Relaxed point defects in NaMgSiTeSe2 (C2/m)

Each is one defect in a periodic cell, named by the atoms that it adds and removes. Nearby atoms may have rearranged, and its site needn't be the most stable one. Unless it was free, the lattice is the bulk crystal's, which may come from another functional.

One Mg vacancy (Mg7Na8Se16Si8Te8, charge -1, atomic moments summing to 0.6 μB), loosely relaxed in r2SCAN:
47
Lattice="-5.4668 -5.8176 7.4617 -5.4668 5.8176 7.4617 -8.2674 -5.8176 -7.9295" pbc="T T T"
Si -8.193 -5.819 -6.793
Na -9.262 -3.439 -4.198
Te -7.914 -5.782 -2.245
Se -11.336 -7.75 -2.13
Se -11.422 -3.902 -2.043
Se -7.999 -1.918 -1.917
Si -10.318 -5.846 -1.538
Mg -13.728 -3.935 -0.471
Mg -10.321 -2.02 -0.383
Mg -6.864 -3.793 -0.241
Mg -3.406 -2.021 -0.095
Si -10.256 -5.81 0.759
Si -6.826 0.015 0.902
Se -12.609 -1.984 1.174
Se -12.5 -9.806 1.278
Se -9.181 -7.751 1.306
Se -9.172 -3.859 1.289
Se -5.731 -1.914 1.436
Te -12.598 -5.801 1.606
Te -9.204 0.012 1.655
Te -2.297 0 1.907
Na -14.729 -2.33 3.318
Na -11.312 -8.164 3.441
Na -11.306 -3.459 3.444
Na -7.88 -2.324 3.536
Na -7.897 2.359 3.532
Na -4.474 -3.441 3.71
Te -16.896 -5.819 5.072
Te -9.993 -5.822 5.326
Te -6.591 0.015 5.377
Se -13.467 -3.879 5.554
Se -6.712 -4.005 5.682
Se -10.01 -1.936 5.673
Se -10.017 1.957 5.694
Se -6.586 3.828 5.804
Si -12.371 -5.807 6.078
Si -8.936 0.005 6.219
Mg -15.851 -3.734 7.051
Mg -12.332 -2.002 7.22
Mg -8.813 -3.738 7.393
Si -8.871 -0.027 8.517
Se -11.193 -3.875 8.886
Se -7.769 1.916 9.022
Se -7.856 -1.932 9.105
Te -11.274 0.04 9.219
Na -9.926 -2.323 11.128
Si -11.001 -0.005 13.768

One Si vacancy (Mg8Na8Se16Si7Te8, charge -2), relaxed in r2SCAN:
47
Lattice="-5.4668 -5.8176 7.4617 -5.4668 5.8176 7.4617 -8.2674 -5.8176 -7.9295" pbc="T T T"
Na -9.276 -3.719 -4.344
Te -7.913 -5.823 -2.262
Se -11.38 -7.72 -2.126
Se -11.385 -3.909 -2.131
Se -8.036 -1.927 -1.938
Si -10.312 -5.813 -1.547
Mg -10.376 -2.013 -0.351
Mg -6.872 -3.744 -0.262
Mg -3.361 -2.018 -0.179
Si -10.265 -5.816 0.749
Si -6.813 -0.002 0.893
Se -12.684 -9.783 0.974
Se -12.68 -1.846 0.963
Se -9.174 -7.751 1.294
Se -9.172 -3.881 1.291
Se -5.707 -1.935 1.414
Te -12.638 -5.815 1.524
Te -2.176 -0.004 1.505
Te -9.154 0.009 1.744
Na -14.742 -2.111 3.125
Na -11.414 -8.291 3.281
Na -11.417 -3.337 3.277
Na -7.797 -2.473 3.654
Na -7.796 2.47 3.655
Na -4.469 -3.696 3.814
Te -10.058 -5.819 5.196
Te -17.033 -5.818 5.429
Te -6.576 -0.007 5.419
Se -13.498 -3.878 5.53
Se -10.035 -1.936 5.649
Se -10.034 1.936 5.647
Se -6.53 -3.967 5.965
Se -6.52 3.966 5.965
Si -12.396 -5.813 6.052
Si -8.947 -0.001 6.198
Mg -15.847 -3.803 7.118
Mg -12.333 -2.071 7.21
Mg -8.83 -3.802 7.287
Si -5.473 -5.815 7.428
Mg -5.468 -2.076 7.434
Mg -5.469 2.073 7.434
Si -8.893 -0.002 8.493
Se -11.168 -3.89 8.883
Se -7.823 -1.909 9.074
Se -7.824 1.906 9.069
Te -11.292 0.009 9.208
Na -9.934 -2.106 11.281

One Si vacancy (Mg8Na8Se16Si7Te8, charge -4), relaxed in r2SCAN:
47
Lattice="-5.4668 -5.8176 7.4617 -5.4668 5.8176 7.4617 -8.2674 -5.8176 -7.9295" pbc="T T T"
Na -9.261 -3.761 -4.396
Te -7.92 -5.819 -2.27
Se -11.382 -7.725 -2.142
Se -11.387 -3.908 -2.137
Se -7.997 -1.948 -1.934
Si -10.326 -5.815 -1.56
Mg -10.45 -1.972 -0.383
Mg -6.873 -3.752 -0.265
Mg -3.289 -1.981 -0.135
Si -10.26 -5.815 0.734
Si -6.82 0 0.891
Se -12.613 -9.656 1.077
Se -12.605 -1.965 1.088
Se -9.156 -7.745 1.266
Se -9.151 -3.887 1.26
Se -5.756 -1.954 1.413
Te -12.63 -5.809 1.499
Te -9.162 0.006 1.737
Te -2.411 0.001 1.695
Na -14.721 -2.056 3.07
Na -11.4 -8.224 3.282
Na -11.398 -3.402 3.283
Na -7.82 -2.425 3.664
Na -7.82 2.418 3.661
Na -4.481 -3.745 3.859
Te -16.81 -5.818 5.241
Te -10.051 -5.82 5.193
Te -6.582 -0.008 5.428
Se -13.458 -3.865 5.532
Se -10.055 -1.933 5.686
Se -10.052 1.931 5.681
Se -6.595 -3.852 5.855
Se -6.594 3.84 5.866
Si -12.389 -5.817 6.05
Si -8.945 -0.001 6.208
Mg -15.917 -3.842 7.076
Mg -12.339 -2.064 7.206
Mg -8.754 -3.838 7.323
Si -5.472 -5.816 7.43
Mg -5.469 -2.129 7.427
Mg -5.463 2.133 7.447
Si -8.876 0 8.502
Se -11.217 -3.867 8.877
Se -7.815 -1.908 9.079
Se -7.818 1.91 9.081
Te -11.281 0.004 9.211
Na -9.95 -2.075 11.328

One Si vacancy (Mg8Na8Se16Si7Te8, charge -1, atomic moments summing to 0.6 μB), relaxed in r2SCAN:
47
Lattice="-5.4668 -5.8176 7.4617 -5.4668 5.8176 7.4617 -8.2674 -5.8176 -7.9295" pbc="T T T"
Na -9.266 -3.701 -4.314
Te -7.921 -5.82 -2.266
Se -11.391 -7.733 -2.118
Se -11.386 -3.899 -2.119
Se -8.036 -1.932 -1.943
Si -10.314 -5.817 -1.55
Mg -6.872 -3.748 -0.263
Mg -10.328 -2.026 -0.336
Mg -3.414 -2.036 -0.188
Si -10.25 -5.814 0.743
Si -6.812 0.002 0.89
Se -12.68 -9.805 0.958
Se -12.676 -1.823 0.957
Se -9.174 -7.747 1.306
Se -9.175 -3.878 1.303
Se -5.714 -1.934 1.417
Te -12.63 -5.812 1.512
Te -2.16 -0.007 1.497
Te -9.158 0.006 1.731
Na -14.728 -2.131 3.158
Na -11.396 -8.287 3.297
Na -11.402 -3.337 3.295
Na -7.808 -2.478 3.64
Na -7.808 2.472 3.64
Na -4.48 -3.683 3.78
Te -10.053 -5.821 5.21
Te -17.051 -5.809 5.442
Te -6.581 -0.004 5.426
Se -13.495 -3.881 5.524
Se -10.033 -1.937 5.638
Se -10.033 1.933 5.635
Se -6.531 -3.992 5.982
Se -6.526 3.988 5.98
Si -12.398 -5.818 6.052
Si -8.958 -0.002 6.2
Mg -15.793 -3.781 7.13
Mg -12.335 -2.068 7.205
Mg -8.879 -3.788 7.277
Si -5.474 -5.818 7.431
Mg -5.473 -2.043 7.434
Mg -5.469 2.044 7.434
Si -8.895 -0.001 8.494
Se -11.172 -3.884 8.883
Se -7.82 -1.918 9.062
Se -7.817 1.916 9.06
Te -11.289 0.004 9.211
Na -9.94 -2.125 11.249

One Si vacancy (Mg8Na8Se16Si7Te8, charge -3, atomic moments summing to 0.5 μB), relaxed in r2SCAN:
47
Lattice="-5.4668 -5.8176 7.4617 -5.4668 5.8176 7.4617 -8.2674 -5.8176 -7.9295" pbc="T T T"
Na -9.268 -3.725 -4.361
Te -7.918 -5.818 -2.264
Se -11.383 -7.725 -2.137
Se -11.382 -3.91 -2.136
Se -8.022 -1.935 -1.934
Si -10.32 -5.817 -1.553
Mg -10.416 -1.995 -0.359
Mg -6.872 -3.748 -0.264
Mg -3.326 -2.002 -0.165
Si -10.259 -5.813 0.742
Si -6.813 0 0.89
Se -12.654 -9.718 1.024
Se -12.65 -1.909 1.028
Se -9.163 -7.748 1.279
Se -9.16 -3.878 1.277
Se -5.724 -1.942 1.41
Te -12.628 -5.811 1.511
Te -2.266 0 1.581
Te -9.152 0.009 1.748
Na -14.735 -2.089 3.108
Na -11.405 -8.274 3.276
Na -11.414 -3.361 3.273
Na -7.8 -2.453 3.668
Na -7.804 2.45 3.662
Na -4.479 -3.721 3.834
Te -10.057 -5.823 5.186
Te -16.934 -5.817 5.35
Te -6.578 -0.005 5.428
Se -13.485 -3.873 5.532
Se -10.048 -1.934 5.665
Se -10.044 1.931 5.663
Se -6.56 -3.908 5.913
Se -6.557 3.9 5.915
Si -12.393 -5.814 6.048
Si -8.947 -0.003 6.201
Mg -15.884 -3.817 7.105
Mg -12.336 -2.068 7.206
Mg -8.793 -3.818 7.297
Mg -5.472 -2.1 7.431
Mg -5.468 2.101 7.439
Si -8.886 0 8.496
Se -11.184 -3.88 8.875
Se -7.825 -1.908 9.079
Se -7.825 1.908 9.079
Te -11.288 0.002 9.207
Na -9.943 -2.099 11.303
Si -10.935 -0.001 14.892

One Te vacancy (Mg8Na8Se16Si8Te7, charge +2), loosely relaxed in r2SCAN:
47
Lattice="-5.4668 -5.8176 7.4617 -5.4668 5.8176 7.4617 -8.2674 -5.8176 -7.9295" pbc="T T T"
Si -8.2 -5.814 -6.772
Na -9.308 -3.536 -4.174
Te -7.979 -5.821 -2.287
Se -11.534 -7.667 -2.12
Se -11.532 -3.965 -2.119
Se -8.127 -1.978 -1.873
Si -10.354 -5.818 -1.511
Mg -10.514 -2.217 -0.52
Mg -6.862 -3.85 -0.244
Mg -3.324 -2.154 -0.021
Si -6.01 0.006 0.501
Si -10.266 -5.814 0.792
Se -12.551 -9.708 1.213
Se -12.559 -1.926 1.21
Se -9.178 -7.79 1.29
Se -9.175 -3.841 1.292
Se -5.703 -1.973 1.464
Te -12.612 -5.805 1.609
Te -2.317 0.013 1.902
Na -14.776 -2.271 3.282
Na -11.383 -8.184 3.46
Na -11.385 -3.436 3.451
Na -7.837 -2.448 3.611
Na -7.832 2.468 3.602
Na -4.392 -3.567 3.68
Te -16.844 -5.815 5.154
Te -6.623 0.004 5.366
Te -10.142 -5.814 5.605
Se -13.593 -3.837 5.582
Se -10.039 -1.94 5.675
Se -10.038 1.947 5.68
Se -6.585 -3.879 5.811
Se -6.59 3.89 5.81
Si -12.71 -5.815 6.1
Si -8.955 0.002 6.199
Mg -15.979 -3.597 6.938
Mg -12.33 -1.961 7.216
Mg -8.786 -3.647 7.44
Mg -5.475 -1.973 7.467
Mg -5.482 1.985 7.461
Si -8.847 0.005 8.492
Se -11.161 -3.829 8.915
Se -7.7 -1.876 9.067
Se -7.705 1.89 9.061
Te -11.228 0.011 9.279
Na -9.855 -2.242 11.149
Si -10.976 0.004 13.807

One Te vacancy (Mg8Na8Se16Si8Te7, charge -2), relaxed in r2SCAN:
47
Lattice="-5.4668 -5.8176 7.4617 -5.4668 5.8176 7.4617 -8.2674 -5.8176 -7.9295" pbc="T T T"
Si -8.221 -5.813 -6.806
Na -9.216 -3.578 -4.123
Te -7.976 -5.819 -2.054
Se -11.429 -7.642 -1.995
Se -11.428 -3.989 -1.992
Se -7.949 -1.888 -1.993
Si -10.302 -5.816 -1.065
Mg -10.356 -2.063 -0.613
Mg -13.689 -7.806 -0.423
Mg -13.693 -3.824 -0.425
Mg -6.948 -3.673 -0.166
Mg -3.461 -2.021 -0.176
Se -12.549 -9.738 1.171
Se -9.186 -3.297 1.246
Se -12.557 -1.893 1.171
Si -7.044 0.011 1.205
Si -10.048 -5.821 1.304
Se -5.63 -1.899 1.363
Te -12.725 -5.816 1.487
Te -2.309 0.009 1.914
Na -14.691 -2.234 3.341
Na -11.244 -7.98 3.363
Na -11.248 -3.648 3.354
Na -7.86 -2.094 3.43
Na -7.871 2.112 3.417
Na -4.492 -3.37 3.608
Te -16.885 -5.825 5.014
Te -10.033 -5.813 5.427
Te -6.581 0.005 5.433
Se -13.418 -3.922 5.459
Se -10.043 -1.909 5.602
Se -10.047 1.924 5.613
Se -6.583 -3.855 5.764
Se -6.586 3.866 5.763
Si -8.974 0.007 6.181
Si -12.415 -5.81 6.308
Mg -15.825 -3.758 6.835
Mg -8.928 -3.781 7.283
Mg -12.416 -2.133 7.283
Si -8.899 0.005 8.475
Se -14.661 -2.512 8.69
Se -11.099 -3.892 8.818
Se -7.803 -1.939 8.991
Se -7.804 1.949 8.992
Te -11.265 0.013 9.289
Na -9.958 -2.438 11.072
Si -11.006 0.004 13.758

One Te vacancy (Mg8Na8Se16Si8Te7, charge +1, atomic moments summing to 0.5 μB), loosely relaxed in r2SCAN:
47
Lattice="-5.4668 -5.8176 7.4617 -5.4668 5.8176 7.4617 -8.2674 -5.8176 -7.9295" pbc="T T T"
Si -8.181 -5.813 -6.748
Na -9.276 -3.457 -4.134
Te -7.99 -5.818 -2.273
Se -11.528 -7.684 -2.119
Se -11.526 -3.944 -2.119
Se -8.057 -1.914 -1.795
Si -10.367 -5.814 -1.526
Mg -10.463 -2.198 -0.531
Mg -6.876 -3.819 -0.23
Mg -3.425 -2.043 -0.029
Si -5.724 -0.001 0.57
Si -10.307 -5.814 0.776
Se -12.52 -9.708 1.214
Se -12.53 -1.923 1.212
Se -9.213 -7.779 1.28
Se -9.209 -3.852 1.278
Te -12.674 -5.811 1.545
Se -5.805 -2.044 1.545
Te -2.282 0.011 1.959
Na -14.741 -2.352 3.326
Na -11.407 -8.157 3.465
Na -11.408 -3.473 3.454
Na -7.9 -2.525 3.641
Na -7.879 2.529 3.621
Na -4.431 -3.538 3.664
Te -16.855 -5.818 5.145
Te -10.05 -5.819 5.058
Te -6.649 0.002 5.367
Se -13.521 -3.892 5.67
Se -10.055 -1.943 5.688
Se -10.052 1.957 5.69
Se -6.6 -3.883 5.85
Se -6.606 3.895 5.848
Si -12.373 -5.812 6.075
Si -8.978 0.006 6.213
Mg -15.93 -3.614 6.928
Mg -12.341 -1.989 7.235
Mg -8.882 -3.752 7.433
Mg -5.494 -1.977 7.468
Mg -5.501 1.988 7.462
Si -8.871 0.008 8.501
Se -11.246 -3.767 8.99
Se -7.744 -1.901 9.044
Se -7.75 1.922 9.036
Te -11.252 0.007 9.289
Na -9.9 -2.271 11.13
Si -10.98 0.004 13.828

One Se vacancy (Mg8Na8Se15Si8Te8, charge +2), loosely relaxed in r2SCAN:
47
Lattice="-5.4668 -5.8176 7.4617 -5.4668 5.8176 7.4617 -8.2674 -5.8176 -7.9295" pbc="T T T"
Na -9.388 -3.435 -4.087
Te -7.977 -5.81 -2.322
Se -11.433 -7.797 -1.991
Se -11.481 -3.915 -2.016
Se -7.989 -1.913 -1.933
Si -10.335 -5.835 -1.527
Mg -13.677 -3.954 -0.381
Mg -10.275 -2.045 -0.372
Mg -6.93 -3.825 -0.261
Mg -3.62 -2.064 -0.03
Si -14.097 -0.683 0.388
Si -10.256 -5.848 0.756
Si -6.881 0.033 0.921
Se -9.137 -7.758 1.295
Se -9.21 -3.908 1.323
Se -12.573 -2.058 1.258
Te -12.651 -6.051 1.523
Se -5.887 -1.952 1.467
Te -9.307 0.054 1.599
Te -2.401 -0.018 2.016
Na -11.232 -3.623 3.446
Na -14.749 -2.455 3.362
Na -11.221 -8.078 3.51
Na -7.95 -2.298 3.544
Na -4.446 -3.363 3.606
Na -7.931 2.442 3.582
Te -16.75 -5.758 5.09
Te -6.622 0.147 5.317
Te -9.918 -5.855 5.401
Se -13.277 -3.849 5.481
Se -10.028 -1.922 5.66
Se -10.082 1.937 5.684
Se -6.571 -3.759 5.839
Si -12.325 -5.831 6.097
Se -6.508 4.037 6.123
Si -8.971 0.017 6.197
Mg -15.428 -3.743 6.942
Mg -12.259 -1.966 7.25
Mg -5.566 -1.697 7.211
Mg -8.953 -3.778 7.373
Si -8.864 -0.007 8.488
Se -11.212 -3.888 8.946
Se -7.735 -1.937 8.981
Se -7.762 1.928 8.991
Te -11.223 0.007 9.306
Na -9.899 -2.271 11.168
Si -10.787 0.274 13.807

One Se vacancy (Mg8Na8Se15Si8Te8, charge +1, atomic moments summing to 0.4 μB), relaxed in r2SCAN:
47
Lattice="-5.4668 -5.8176 7.4617 -5.4668 5.8176 7.4617 -8.2674 -5.8176 -7.9295" pbc="T T T"
Si -8.249 -5.891 -6.584
Na -9.399 -3.455 -4.082
Te -7.991 -5.834 -2.321
Se -11.458 -7.801 -1.993
Se -11.481 -3.911 -2.012
Se -7.995 -1.942 -1.916
Si -10.358 -5.839 -1.53
Mg -10.309 -2.047 -0.334
Mg -6.881 -3.812 -0.247
Mg -3.459 -2.033 -0.134
Si -10.262 -5.864 0.752
Si -6.843 0.011 0.902
Se -9.187 -7.809 1.277
Se -9.179 -3.94 1.311
Se -12.598 -2.034 1.271
Se -5.771 -1.93 1.443
Te -12.662 -5.977 1.509
Te -9.25 0.03 1.631
Te -2.376 0.003 2.026
Na -14.763 -2.408 3.322
Na -11.259 -3.523 3.409
Na -11.271 -8.1 3.47
Na -7.884 -2.361 3.559
Na -7.891 2.466 3.554
Na -4.467 -3.494 3.672
Te -16.851 -5.812 5.182
Te -9.947 -5.844 5.332
Te -6.62 0.094 5.304
Se -13.331 -3.884 5.464
Se -10.026 -1.934 5.656
Se -10.071 1.935 5.659
Se -6.571 -3.849 5.91
Se -6.56 3.96 5.865
Si -12.335 -5.848 6.074
Si -8.968 0.011 6.173
Mg -15.505 -3.808 6.914
Mg -12.292 -2.008 7.219
Mg -5.585 -1.731 7.242
Mg -8.911 -3.804 7.365
Mg -5.499 2.031 7.463
Si -8.867 0.009 8.464
Se -11.208 -3.881 8.899
Se -7.751 -1.917 8.988
Se -7.782 1.942 8.997
Te -11.24 0.004 9.25
Na -9.945 -2.297 11.159
Si -10.934 0.057 13.962

One interstitial Mg atom (Mg9Na8Se16Si8Te8, charge +2), relaxed in r2SCAN:
49
Lattice="-5.4668 -5.8176 7.4617 -5.4668 5.8176 7.4617 -8.2674 -5.8176 -7.9295" pbc="T T T"
Si -8.294 -5.817 -6.959
Na -9.302 -3.591 -4.154
Te -7.958 -5.822 -2.166
Se -11.413 -7.735 -1.915
Se -11.406 -3.909 -1.916
Se -8.075 -1.962 -1.932
Si -10.306 -5.823 -1.335
Mg -10.384 -1.875 -0.477
Mg -13.707 -7.714 -0.399
Mg -13.715 -3.905 -0.421
Mg -6.878 -3.782 -0.242
Mg -3.461 -2.051 -0.117
Si -6.87 -0.001 0.842
Si -10.246 -5.817 0.971
Se -12.656 -9.719 1.066
Se -12.66 -1.917 1.067
Se -5.797 -1.926 1.414
Te -9.295 0.004 1.54
Se -9.028 -7.637 1.631
Se -9.039 -3.984 1.615
Te -12.616 -5.812 1.726
Te -2.375 0.002 1.803
Na -14.768 -2.221 3.312
Na -11.374 -8.316 3.425
Na -11.383 -3.32 3.417
Mg -7.926 -5.809 3.523
Na -7.913 -2.023 3.543
Na -7.916 2.033 3.54
Na -4.444 -3.312 3.654
Te -16.933 -5.827 4.88
Te -10.081 -5.829 5.424
Se -6.767 -3.993 5.48
Se -13.541 -3.862 5.524
Te -6.517 -0.01 5.522
Se -6.75 3.96 5.508
Se -10.015 -1.931 5.68
Se -10.015 1.916 5.679
Si -12.51 -5.821 6.022
Si -8.938 -0.007 6.244
Mg -15.855 -3.958 6.972
Mg -12.346 -2.041 7.22
Mg -8.93 -3.778 7.342
Si -8.759 -0.002 8.526
Se -11.264 -3.892 8.872
Se -7.728 -1.961 9.021
Se -7.722 1.954 9.021
Te -11.18 0.001 9.149
Na -9.906 -2.521 11.125
Si -11.033 -0.007 13.591

One interstitial Si atom (Mg8Na8Se16Si9Te8, charge +2), relaxed in r2SCAN:
49
Lattice="-5.4668 -5.8176 7.4617 -5.4668 5.8176 7.4617 -8.2674 -5.8176 -7.9295" pbc="T T T"
Si -8.287 -5.907 -6.959
Na -9.286 -3.64 -4.145
Te -7.922 -5.859 -2.135
Se -8.061 -1.946 -1.967
Se -11.384 -7.812 -1.893
Se -11.406 -4.019 -1.93
Si -10.275 -5.911 -1.324
Mg -13.687 -7.848 -0.4
Mg -10.338 -2.036 -0.425
Mg -13.598 -4.132 -0.247
Mg -6.896 -3.753 -0.245
Mg -3.496 -2.023 -0.135
Si -6.865 0.006 0.842
Si -10.223 -5.763 0.979
Se -12.623 -9.832 1.1
Se -12.644 -1.992 1.067
Se -9.197 -3.775 1.377
Se -5.788 -1.916 1.409
Te -9.28 0.038 1.559
Te -12.571 -5.924 1.778
Te -2.373 -0.03 1.785
Se -8.886 -7.457 1.852
Na -14.75 -2.25 3.315
Na -11.33 -8.378 3.45
Na -11.369 -3.313 3.456
Na -7.883 1.943 3.55
Si -7.888 -5.894 3.558
Na -4.399 -3.328 3.64
Na -7.881 -2.244 3.556
Te -16.926 -5.943 4.852
Se -6.885 4.181 5.27
Te -10.086 -5.759 5.386
Te -6.48 0.034 5.541
Se -13.55 -3.845 5.557
Se -6.56 -3.773 5.731
Se -9.97 -1.913 5.697
Se -10 1.927 5.689
Si -12.511 -5.807 6.025
Si -8.898 0.012 6.256
Mg -15.901 -4.142 6.872
Mg -12.262 -2.024 7.236
Mg -8.866 -3.747 7.354
Si -8.721 0.011 8.535
Se -11.236 -3.89 8.867
Se -7.684 1.976 8.997
Se -7.695 -1.94 9.071
Te -11.142 0.059 9.186
Na -9.909 -2.564 11.112
Si -11.005 0.056 13.591

One interstitial Si atom (Mg8Na8Se16Si9Te8, charge +4), loosely relaxed in r2SCAN:
49
Lattice="-5.4668 -5.8176 7.4617 -5.4668 5.8176 7.4617 -8.2674 -5.8176 -7.9295" pbc="T T T"
Si -8.567 -5.838 -6.585
Na -9.368 -3.443 -4.164
Te -8.029 -5.834 -2.368
Se -11.587 -7.73 -2.189
Se -11.602 -3.974 -2.237
Se -7.89 -1.979 -2.051
Si -10.397 -5.841 -1.668
Mg -10.063 -2.569 -0.807
Mg -6.816 -3.873 -0.293
Mg -3.531 -2.09 -0.158
Si -10.344 -5.806 0.635
Si -11.166 -0.054 0.899
Si -6.82 -0.023 0.89
Se -9.2 -7.698 1.24
Se -9.224 -3.887 1.209
Se -12.524 -9.91 1.434
Te -12.713 -5.83 1.406
Se -5.828 -1.973 1.414
Se -12.578 -1.807 1.414
Te -2.586 -0.014 2.054
Te -9.077 0.027 2.207
Na -14.85 -2.425 3.343
Na -11.231 -8.015 3.426
Na -11.264 -3.642 3.445
Na -4.499 -3.429 3.507
Na -7.901 -2.707 3.587
Na -7.882 2.736 3.581
Te -6.678 -0.01 5.19
Te -9.998 -5.825 5.399
Se -13.391 -3.863 5.468
Se -10.085 -1.944 5.62
Se -10.079 1.919 5.612
Te -16.708 -5.848 5.771
Se -6.495 -3.909 5.822
Se -6.499 3.878 5.827
Si -12.422 -5.829 6.068
Si -8.994 -0.012 6.121
Mg -15.56 -3.309 6.779
Mg -12.283 -1.969 7.183
Mg -5.597 -1.795 7.248
Mg -9.001 -3.758 7.307
Mg -5.583 1.788 7.264
Si -8.844 -0.008 8.411
Se -11.293 -3.887 8.887
Se -7.746 -1.957 8.922
Se -7.743 1.934 8.93
Te -11.2 -0.015 9.259
Na -9.954 -2.412 10.962
Si -11.068 -0.016 13.986

One interstitial Si atom (Mg8Na8Se16Si9Te8, charge -2), loosely relaxed in r2SCAN:
49
Lattice="-5.4668 -5.8176 7.4617 -5.4668 5.8176 7.4617 -8.2674 -5.8176 -7.9295" pbc="T T T"
Si -8.195 -5.844 -6.712
Na -9.335 -3.449 -4.224
Te -8.054 -5.853 -2.564
Se -11.468 -7.792 -2.076
Se -11.469 -3.889 -2.094
Se -7.951 -1.967 -1.97
Si -10.35 -5.838 -1.645
Mg -13.717 -7.791 -0.399
Mg -13.718 -3.886 -0.404
Mg -6.709 -3.796 -0.426
Mg -10.3 -2.04 -0.383
Mg -3.407 -2.088 -0.121
Si -10.222 -5.835 0.642
Si -6.77 -0.027 0.886
Se -9.212 -7.797 1.166
Se -9.203 -3.877 1.166
Se -12.555 -9.726 1.256
Se -12.552 -1.961 1.253
Se -5.673 -1.959 1.386
Te -12.588 -5.833 1.502
Te -9.121 -0.018 1.661
Te -2.32 -0.023 1.936
Te -6.593 -5.77 3.178
Na -14.785 -2.429 3.238
Na -11.25 -8.173 3.366
Na -11.236 -3.506 3.365
Na -7.718 -2.745 3.499
Na -7.728 2.818 3.485
Na -4.444 -3.633 3.622
Te -16.825 -5.841 5.176
Te -9.978 -5.844 5.254
Te -6.441 -0.025 5.347
Se -9.84 -2.009 5.422
Se -9.831 1.966 5.413
Se -13.425 -3.928 5.486
Si -8.826 -0.02 6.014
Se -6.535 3.798 6.034
Si -12.33 -5.855 6.057
Se -6.548 -3.848 6.057
Mg -12.186 -2.089 7.011
Mg -15.769 -3.831 7.087
Mg -8.879 -3.771 7.361
Si -11.305 -0.044 8.285
Si -9.037 -0.028 8.299
Se -11.156 -3.904 8.841
Se -7.812 -1.889 8.98
Se -7.835 1.847 8.972
Na -9.933 -2.137 11.05
Si -10.951 -0.023 13.862

One interstitial Si atom (Mg8Na8Se16Si9Te8, charge -4), loosely relaxed in r2SCAN:
49
Lattice="-5.4668 -5.8176 7.4617 -5.4668 5.8176 7.4617 -8.2674 -5.8176 -7.9295" pbc="T T T"
Si -8.248 -5.82 -6.652
Na -9.459 -3.407 -4.256
Te -8.101 -5.84 -2.876
Se -11.451 -7.702 -1.982
Se -11.431 -3.925 -1.979
Se -8.041 -1.907 -1.977
Si -10.186 -5.819 -1.464
Mg -6.784 -3.522 -0.359
Mg -10.402 -2.041 -0.363
Mg -13.733 -7.682 -0.295
Mg -13.725 -3.953 -0.295
Mg -3.407 -2.064 -0.163
Si -8.867 -5.811 0.492
Si -6.859 -0.001 0.927
Se -12.606 -9.726 1.292
Se -9.306 -7.992 1.272
Se -9.305 -3.645 1.307
Se -12.601 -1.913 1.288
Se -5.677 -1.886 1.438
Te -12.722 -5.821 1.488
Te -9.206 0.004 1.695
Te -2.412 -0.001 1.847
Te -6.901 -5.829 3.086
Na -14.935 -2.434 3.212
Na -11.378 -7.984 3.307
Na -11.386 -3.658 3.31
Na -4.562 -3.828 3.539
Na -7.812 -2.655 3.549
Na -7.811 2.662 3.522
Te -16.871 -5.819 5.171
Te -10.036 -5.828 5.282
Te -6.635 -0.006 5.41
Se -13.506 -3.93 5.476
Se -9.952 -2.007 5.491
Se -9.94 2.005 5.485
Se -6.484 -3.81 6.007
Se -6.488 3.809 6.007
Si -12.399 -5.826 6.09
Si -9.01 -0.002 6.234
Mg -15.884 -3.779 7.081
Mg -12.283 -2.292 7.102
Mg -8.879 -3.755 7.295
Si -11.939 0.001 8.071
Si -9.313 -0.002 8.556
Se -11.149 -3.931 8.889
Se -7.914 -1.943 8.934
Se -7.908 1.938 8.931
Na -10.021 -2.011 11.018
Si -10.971 -0.001 13.928

One interstitial Si atom (Mg8Na8Se16Si9Te8, charge +3, atomic moments summing to 0.6 μB), relaxed in r2SCAN:
49
Lattice="-5.4668 -5.8176 7.4617 -5.4668 5.8176 7.4617 -8.2674 -5.8176 -7.9295" pbc="T T T"
Si -8.293 -5.906 -6.995
Na -9.282 -3.689 -4.142
Te -7.916 -5.852 -2.097
Se -8.054 -1.937 -2.015
Se -11.392 -7.795 -1.877
Se -11.398 -4.02 -1.887
Si -10.27 -5.911 -1.289
Mg -13.707 -7.853 -0.405
Mg -10.323 -2.037 -0.422
Mg -6.921 -3.718 -0.269
Mg -13.579 -4.152 -0.177
Mg -3.481 -2.071 -0.08
Si -6.828 0.026 0.761
Si -10.237 -5.749 1.016
Se -12.64 -1.975 1.05
Se -12.63 -9.832 1.062
Se -9.172 -3.785 1.428
Se -5.799 -1.898 1.379
Te -9.254 0.057 1.465
Te -2.38 -0.033 1.744
Te -12.566 -5.931 1.84
Se -8.89 -7.467 1.888
Na -14.75 -2.19 3.316
Na -11.351 -8.47 3.441
Na -11.378 -3.226 3.434
Na -7.876 -2.136 3.55
Si -7.885 -6.048 3.559
Na -7.885 1.875 3.551
Na -4.395 -3.231 3.661
Te -16.937 -5.94 4.791
Te -9.998 -5.749 5.376
Se -13.542 -3.846 5.489
Te -6.508 0.053 5.633
Se -6.597 -3.787 5.68
Se -9.96 -1.909 5.715
Se -10.003 1.931 5.723
Si -12.486 -5.798 5.924
Si -8.934 0.017 6.334
Mg -15.921 -4.155 6.807
Mg -12.276 -2.064 7.18
Mg -8.842 -3.718 7.377
Si -8.745 0.014 8.635
Se -11.231 -3.874 8.837
Se -7.706 -1.939 9.122
Se -7.69 1.969 9.065
Te -11.225 0.082 9.206
Na -9.876 -2.655 11.132
Se -12.342 -1.651 12.688
Si -10.994 0.07 13.554
